Relaxed surfaces of Ba4InSbO8 (Cmmm)

Miller indices refer to the conventional cell with roughly a = 5.9 Å, b = 13.2 Å, c = 5.9 Å. A slab's termination, or an adsorbate's site, needn't be the most stable one. Unless it was free, the lattice is the bulk crystal's, which may come from another functional.

A (010) slab (8 Ba, 2 In, 16 O and 2 Sb atoms), relaxed in PBEsol:
28
Lattice="5.8884 0 0 0 5.9057 0 0 0 26.6096" pbc="T T F"
O 0 0 7.915
O 2.944 2.953 8.017
Ba 2.944 0 8.125
Ba 0 2.953 8.116
In 0 0 10.01
O 1.532 1.549 10.015
O 4.356 1.549 10.015
Sb 2.944 2.953 10.01
O 1.532 4.356 10.015
O 4.356 4.356 10.015
Ba 2.944 0 11.947
Ba 0 2.953 11.935
O 2.944 2.953 12.043
O 0 0 12.138
O 2.944 0 14.471
O 0 2.953 14.566
Ba 0 0 14.662
Ba 2.944 2.953 14.675
In 2.944 0 16.599
O 1.412 1.549 16.595
O 4.477 1.549 16.595
Sb 0 2.953 16.6
O 1.412 4.356 16.595
O 4.477 4.356 16.595
Ba 0 0 18.485
Ba 2.944 2.953 18.493
O 0 2.953 18.592
O 2.944 0 18.694

A (311) slab (24 Ba, 6 In, 48 O and 6 Sb atoms), relaxed in PBEsol:
84
Lattice="9.3125 0 0 -3.7849 13.3053 0 0 0 26.8066" pbc="T T F"
O 5.19 12.816 8.047
Ba 4.188 1.599 8.368
Ba -2.274 8.187 8.371
O 4.914 6.692 8.526
O 2.436 3.561 8.675
O 0.522 7.925 8.834
O -1.464 13.24 8.818
O 6.872 1.613 8.853
In 3.82 5.041 8.858
Sb -2.81 11.748 8.927
O 5.309 10.116 9.015
Ba 0.283 1.798 9.217
Ba 3.102 8.49 9.438
O -1.364 10.501 9.396
O 5.112 3.699 9.827
Ba 3.297 12.411 9.961
Ba 0.417 5.777 10.086
O 7.991 3.869 10.456
In 0.04 9.17 10.48
O 1.629 10.58 10.538
Sb 6.537 2.491 10.567
O 3.033 5.859 10.666
O -3.292 12.239 10.745
O -1.674 7.771 10.815
O 5.022 1.096 10.853
Ba -0.506 12.526 11.309
Ba 6.004 5.87 11.366
O 7.852 1.245 11.461
O 1.354 7.826 11.689
Ba 6.085 9.835 11.847
Ba 3.3 3.216 11.902
O 4.155 8.052 12.137
O 1.518 1.476 12.239
O 6.065 3.201 12.384
In 0 0.032 12.51
Sb 2.732 6.662 12.497
O -0.611 10.032 12.491
O 1.313 5.25 12.799
O 4.031 11.878 12.914
Ba -0.548 3.414 13.139
Ba 2.236 10.061 13.099
O 4.099 5.461 13.284
O -2.317 12.021 13.522
Ba 6.115 0.763 13.668
Ba -0.454 7.421 13.708
O 7.064 5.605 13.893
O 0.469 12.233 14.008
In 5.567 4.145 14.296
O 2.393 7.451 14.315
Sb -0.95 10.821 14.309
O 8.815 0.976 14.423
O 4.049 2.701 14.567
O -2.373 9.43 14.669
Ba 2.267 0.962 14.904
Ba 5.01 7.648 14.96
O 0.429 9.657 15.117
O 7.028 2.932 15.346
Ba 5.091 11.612 15.44
Ba 2.289 4.957 15.497
O 0.545 3.082 15.953
O 3.457 9.711 15.992
O 5.074 5.244 16.062
O -1.251 11.624 16.141
Sb 8.343 1.686 16.24
O 0.153 6.903 16.268
In 1.743 8.312 16.327
O 6.889 0.309 16.351
Ba 1.366 11.706 16.72
Ba 7.798 5.072 16.846
O 0.456 0.478 16.98
O 3.146 6.982 17.411
Ba -1.32 8.993 17.368
Ba 5.284 2.379 17.589
O 5.786 7.366 17.792
Sb 4.592 5.734 17.88
In -2.038 12.441 17.949
O 8.008 2.564 17.954
O 3.246 4.242 17.988
O 1.261 9.558 17.973
O 3.131 0.616 18.131
O 6.181 10.791 18.281
Ba 1.38 2.578 18.439
Ba 4.056 9.295 18.435
O 5.905 4.666 18.759

A (111) slab (12 Ba, 3 In, 24 O and 3 Sb atoms), relaxed in PBEsol:
42
Lattice="7.2004 0 0 -2.4078 7.9846 0 0 0 27.5405" pbc="T T F"
O 1.952 0.6 7.948
Ba 1.658 7.218 8.549
Ba 2.937 2.942 8.554
O 4.02 7.812 9.371
O 5.106 3.689 9.501
Sb 1.118 0.353 9.693
O 1.838 4.958 9.65
In -0.156 4.307 9.811
O 0.72 2.319 9.916
O -0.629 6.435 9.871
O 3.078 0.894 10.437
Ba 4.234 5.668 11.114
Ba 5.484 1.648 11.223
O 0.659 0.204 11.696
O -0.375 4.228 11.953
Ba 1.773 2.582 12.426
Ba 0.464 6.798 12.375
O 4.206 3.486 12.992
O 2.84 7.356 13.177
In 0 0 13.77
O 6.558 2.08 13.783
Sb -1.204 3.992 13.77
O -1.765 5.904 13.758
O 1.952 0.629 14.363
O 0.587 4.499 14.548
Ba 3.02 5.403 15.114
Ba 4.329 1.187 15.165
O 5.168 3.757 15.587
O 4.134 7.781 15.844
Ba -0.692 6.337 16.317
Ba 0.559 2.317 16.427
O 1.715 7.091 17.103
O 4.073 5.666 17.625
O 5.421 1.55 17.669
In 4.949 3.678 17.729
Sb 3.674 7.632 17.848
O 2.955 3.027 17.89
O -0.313 4.295 18.04
O 0.772 0.173 18.17
Ba 3.134 0.767 18.991
Ba 1.855 5.043 18.987
O 2.841 7.385 19.592

A (113) slab (24 Ba, 6 In, 48 O and 6 Sb atoms), relaxed in PBEsol:
84
Lattice="7.2004 0 0 -0.023 17.1687 0 0 0 26.779" pbc="T T F"
O 0.638 0.174 8.026
Ba 0.457 5.413 8.328
Ba 4.14 13.748 8.374
O 2.647 6.642 8.499
O 6.478 7.745 8.705
O 6.678 2.893 8.823
O 3.205 11.13 8.809
O 6.431 15.004 8.751
In 4.594 6.995 8.852
Sb 1.098 15.7 8.88
O 3.068 16.142 8.889
Ba 5.476 0.39 9.192
Ba 1.709 9.046 9.418
O 1.706 13.91 9.456
O 5.342 5.288 9.803
Ba 1.698 1.757 9.899
Ba 5.27 10.361 10.067
O 4.145 2.663 10.406
Sb 5.961 3.516 10.53
In 2.322 12.071 10.493
O 0.395 11.176 10.576
O 4.153 7.983 10.672
O 0.823 16.391 10.683
O 0.616 4.439 10.813
O 4.3 13.04 10.813
Ba 6.678 13.892 11.286
O 6.659 1.843 11.418
Ba 3.02 5.253 11.365
O 3.004 10.317 11.686
Ba 3.009 15.336 11.801
Ba 6.496 6.757 11.905
O 1.696 7.833 12.118
O 5.293 16.323 12.247
O 5.464 4.233 12.343
In 0.016 0.037 12.485
Sb 3.537 8.588 12.486
O 1.828 12.98 12.497
O 5.397 9.341 12.788
O 1.924 0.863 12.9
Ba 4.265 1.796 13.099
Ba 0.64 10.385 13.124
O 4.109 6.858 13.268
O 0.66 15.357 13.511
Ba 0.527 3.25 13.68
Ba 4.13 11.829 13.655
O 2.869 4.183 13.879
O 6.573 12.874 13.991
In 4.777 5.008 14.294
O 2.942 9.235 14.282
Sb 1.232 13.626 14.293
O 6.529 0.813 14.436
O 6.677 5.892 14.532
O 3.073 14.381 14.661
Ba 5.474 15.458 14.874
Ba 1.761 6.878 14.978
O 1.766 11.898 15.093
O 5.334 3.203 15.361
Ba 1.749 16.961 15.414
Ba 5.292 8.322 15.494
O 4.176 0.607 15.966
O 0.47 9.175 15.966
O 3.946 5.823 16.096
O 0.617 14.231 16.107
Sb 6.032 1.53 16.249
O 4.375 11.038 16.203
In 2.448 10.144 16.286
O 0.648 2.383 16.373
Ba 6.7 11.854 16.712
Ba 3.095 3.289 16.88
O 6.628 16.927 16.976
O 3.064 8.304 17.323
Ba 3.06 13.169 17.361
Ba 6.517 4.656 17.587
O 1.701 6.072 17.89
Sb 3.671 6.514 17.899
In 0.176 15.22 17.927
O 5.315 2.153 17.956
O 5.539 7.21 18.028
O 1.565 11.085 17.97
O 5.492 14.47 18.074
O 2.123 15.573 18.28
Ba 0.629 8.467 18.405
Ba 4.313 16.802 18.451
O 4.155 4.872 18.753
